Relaxed structures: Si/Ge on Si0.21875Ge0.78125(110)

Each layer is strained to the substrate's lattice, and an alloy is one quasirandom cell.

Bulk Si, strained in its (110) plane (Si4), relaxed in r2SCAN+rVV10:
{"group": "Imma", "cell": {"a": 3.791, "b": 3.961, "c": 5.602}, "sites": [["Si", "4e", 0, 0.25, 0.1227]]}

A superlattice of the two layers (Ge16Si16), relaxed in r2SCAN:
32
Lattice="3.9612 0 0 0 5.602 0 0 0 31.2084" pbc="T T T"
Si 1.981 4.23 0.982
Si 0 5.573 0.982
Si 0 1.418 2.853
Si 1.981 2.783 2.853
Si 1.981 4.216 4.742
Si 0 5.588 4.742
Si 0 1.414 6.635
Si 1.981 2.787 6.635
Si 1.981 4.215 8.529
Si 0 5.588 8.529
Si 0 1.415 10.422
Si 1.981 2.787 10.422
Si 1.981 4.219 12.311
Si 0 5.584 12.311
Si 0 1.429 14.182
Si 1.981 2.772 14.182
Ge 0 0.019 16.13
Ge 1.981 4.182 16.13
Ge 0 1.391 18.157
Ge 1.981 2.81 18.157
Ge 0 0.007 20.17
Ge 1.981 4.195 20.17
Ge 0 1.394 22.181
Ge 1.981 2.807 22.181
Ge 0 0.006 24.191
Ge 1.981 4.195 24.191
Ge 0 1.394 26.201
Ge 1.981 2.808 26.201
Ge 0 0.01 28.215
Ge 1.981 4.192 28.215
Ge 0 1.381 30.242
Ge 1.981 2.82 30.242
